Relaxed structures: RbAuZnS2

In RbAuZnS2, one S atom in 12 was replaced by As, Se or Br. All runs used one cell of 30 atoms, in which the atoms and the lattice relaxed.

RbAuZnS2 (C2/m), relaxed in r2SCAN:
{"group": "C2/m", "cell": {"a": 6.075, "b": 13.111, "c": 6.336, "beta": 90.01}, "sites": [["Au", "4f", 0.25, 0.25, 0.5], ["Rb", "4i", 0.2499, 0.5, 0.7455], ["S", "8j", 0.25, 0.1487, 0.8023], ["Zn", "4g", 0, 0.25, 0]]}

RbAuZnS2 (C2/m), relaxed in PBEsol:
{"group": "C2/m", "cell": {"a": 5.983, "b": 12.883, "c": 6.331, "beta": 90.01}, "sites": [["Au", "4f", 0.25, 0.25, 0.5], ["Rb", "4i", 0.25, 0, 0.2508], ["S", "8j", 0.25, 0.1475, 0.8007], ["Zn", "4g", 0, 0.25, 0]]}

RbAuZnS2 (C2/m), relaxed in r2SCAN+D3(BJ)-ATM:
{"group": "C2/m", "cell": {"a": 6.025, "b": 13.005, "c": 6.279, "beta": 90.01}, "sites": [["Au", "4f", 0.25, 0.25, 0.5], ["Rb", "4i", 0.2499, 0.5, 0.7415], ["S", "8j", 0.25, 0.1466, 0.8024], ["Zn", "4g", 0, 0.25, 0]]}

As substituting for S in RbAuZnS2 (C2/m), 1 in 12, relaxed in r2SCAN:
30
Lattice="-5.8942 0.0639 6.4339 2.9568 -6.567 6.3774 2.9558 6.6927 6.507" pbc="T T T"
Au -2.904 0.039 3.224
Au 0.07 0.014 3.217
S 0.039 -1.307 5.148
S -2.914 1.38 5.136
Zn -4.398 0.036 6.416
Zn -1.452 0.015 6.427
Zn 1.526 0.12 6.403
S -2.939 -1.365 7.631
S 2.981 -5.244 7.651
S 2.935 -1.264 7.793
S -0.024 1.342 7.761
S 0.019 5.373 7.828
Rb 0.02 -3.235 8.009
Rb 2.981 3.361 8.072
Rb -2.967 3.403 8.153
Au -2.934 0.064 9.56
Au -0.069 0.058 9.715
Au 2.902 0.093 9.689
Rb 2.885 -3.156 11.245
Rb -2.918 -3.146 11.253
Rb 0.082 3.46 11.258
As -2.936 1.604 11.437
S 2.931 1.438 11.604
S -0.002 -1.247 11.666
S -2.96 5.425 11.664
Zn 1.463 0.113 12.922
Zn 4.434 0.132 12.889
Zn -1.519 0.196 12.864
S 0.024 1.471 14.198
Au 0.007 0.176 16.124

As substituting for S in RbAuZnS2 (C2/m), 1 in 12, relaxed in PBEsol:
30
Lattice="-5.8015 0.0767 6.4294 2.9058 -6.4522 6.3546 2.8972 6.5937 6.5057" pbc="T T T"
Au -2.863 0.047 3.225
Au 0.058 0.024 3.222
S 0.028 -1.292 5.139
Zn -4.331 0.044 6.419
Zn -1.436 0.028 6.43
Zn 1.493 0.138 6.389
S 2.929 -5.133 7.64
S -2.898 -1.36 7.637
S 2.886 -1.24 7.778
S -0.029 1.352 7.764
S 0.012 5.284 7.843
Rb 0.018 -3.165 7.976
Rb 2.915 3.302 8.029
Rb -2.931 3.363 8.143
Au -2.899 0.065 9.543
Au -0.065 0.072 9.704
Au 2.859 0.106 9.667
Rb -2.882 -3.069 11.252
Rb 2.825 -3.082 11.25
Rb 0.071 3.43 11.272
As -2.906 1.63 11.395
S 0.03 -5.071 11.481
S -0.008 -1.232 11.638
S 2.878 1.446 11.568
S -2.925 5.337 11.649
Zn -1.503 0.218 12.825
Zn 1.43 0.13 12.896
Zn 4.352 0.147 12.866
S 0.013 1.484 14.177
Au -0.001 0.2 16.096

As substituting for S in RbAuZnS2 (C2/m), 1 in 12, relaxed in r2SCAN+D3(BJ)-ATM:
30
Lattice="-5.8485 0.0482 6.3853 2.9333 -6.5232 6.3443 2.9326 6.6179 6.442" pbc="T T T"
Au -2.885 0.03 3.203
Au 0.065 0.007 3.197
S 0.036 -1.334 5.11
Zn -4.365 0.019 6.374
Zn -1.441 0 6.383
Zn 1.515 0.106 6.351
S 2.955 -5.188 7.615
S -2.918 -1.402 7.57
S 2.916 -1.294 7.728
S -0.023 1.341 7.705
S 0.019 5.282 7.752
Rb 0.016 -3.221 7.981
Rb 2.946 3.315 8.023
Rb -2.945 3.355 8.087
Au -2.914 0.033 9.486
Au -0.063 0.038 9.642
Au 2.885 0.072 9.613
Rb 2.868 -3.156 11.14
Rb 0.08 3.399 11.14
Rb -2.9 -3.153 11.163
As -2.915 1.586 11.348
S 0.039 -5.144 11.45
S 2.912 1.425 11.517
S 0.002 -1.288 11.574
S -2.939 5.324 11.558
Zn 1.452 0.084 12.823
Zn 4.399 0.102 12.792
Zn -1.506 0.168 12.76
S 0.026 1.453 14.092
Au 0.008 0.138 16.001

Se substituting for S in RbAuZnS2 (C2/m), 1 in 12, relaxed in r2SCAN:
30
Lattice="-6.0879 0.0412 6.3613 3.0446 -6.531 6.3197 3.0444 6.6132 6.404" pbc="T T T"
Au -3.039 0.025 3.187
Au 0.009 0.024 3.179
S 0.007 -1.292 5.104
Zn -4.567 0.034 6.35
Zn -1.53 0.026 6.352
Zn 1.501 0.033 6.385
S 3.052 -5.201 7.569
S -3.05 -1.34 7.563
S 3.042 -1.26 7.634
S -0.023 1.349 7.63
S 0.008 5.301 7.681
Rb -0.004 -3.252 7.945
Rb -3.054 3.328 8.018
Rb 3.061 3.358 8.035
Au -3.045 0.008 9.46
Au 3.04 0.072 9.549
Au -0.012 0.036 9.556
Rb -3.033 -3.2 11.104
Rb 2.986 -3.181 11.106
Rb 0.058 3.373 11.103
S 0.002 -5.172 11.419
Se -3.042 1.498 11.395
S 0.007 -1.259 11.494
S 3.041 1.4 11.464
S -3.058 5.333 11.517
Zn 1.528 0.081 12.735
Zn 4.568 0.088 12.729
Zn -1.499 0.075 12.752
S 0.015 1.414 13.985
Au 0.003 0.11 15.912

Se substituting for S in RbAuZnS2 (C2/m), 1 in 12, relaxed in PBEsol:
30
Lattice="-5.9942 0.0478 6.3598 2.9953 -6.4101 6.3082 2.9968 6.508 6.4094" pbc="T T T"
Au -2.991 0.03 3.186
Au 0.011 0.028 3.176
S 0.007 -1.277 5.092
Zn -4.496 0.039 6.348
Zn -1.506 0.034 6.349
Zn 1.478 0.041 6.382
S 3.005 -5.087 7.564
S -3.001 -1.33 7.568
S 2.993 -1.244 7.645
S -0.024 1.35 7.636
S 0.007 5.205 7.698
Rb -0.006 -3.186 7.913
Rb -3.002 3.28 8.004
Rb 3.012 3.308 8.009
Au -2.999 0.013 9.453
Au 2.988 0.083 9.546
Au -0.016 0.049 9.553
Rb -2.985 -3.129 11.118
Rb 2.93 -3.108 11.126
Rb 0.058 3.334 11.128
S -0.001 -5.052 11.394
S 2.991 1.406 11.448
Se -2.998 1.503 11.374
S 0.002 -1.236 11.482
S -3.011 5.237 11.512
Zn -1.481 0.092 12.749
Zn 1.501 0.098 12.732
Zn 4.495 0.103 12.722
S 0.01 1.425 13.99
Au -0.001 0.127 15.906

Se substituting for S in RbAuZnS2 (C2/m), 1 in 12, relaxed in r2SCAN+D3(BJ)-ATM:
30
Lattice="-6.038 0.0326 6.3057 3.0189 -6.4881 6.2722 3.0184 6.5527 6.3384" pbc="T T T"
Au -3.015 0.021 3.159
Au 0.009 0.021 3.152
S 0.006 -1.316 5.059
Zn -4.53 0.027 6.297
Zn -1.517 0.02 6.296
Zn 1.489 0.022 6.329
S 3.026 -5.14 7.513
S -3.024 -1.367 7.494
S 3.016 -1.291 7.566
S -0.021 1.358 7.562
S 0.006 5.221 7.602
Rb -0.004 -3.233 7.905
Rb -3.026 3.296 7.959
Rb 3.031 3.32 7.984
Au -3.02 -0.006 9.378
Au -0.012 0.026 9.47
Au 3.014 0.057 9.465
Rb -3.011 -3.194 10.986
Rb 2.961 -3.174 10.985
Rb 0.056 3.33 10.975
S 0 -5.119 11.33
Se -3.018 1.496 11.297
S 0.005 -1.291 11.39
S 3.015 1.401 11.366
S -3.034 5.249 11.408
Zn -1.489 0.056 12.64
Zn 1.514 0.064 12.622
Zn 4.528 0.071 12.618
S 0.013 1.412 13.862
Au 0.001 0.087 15.772
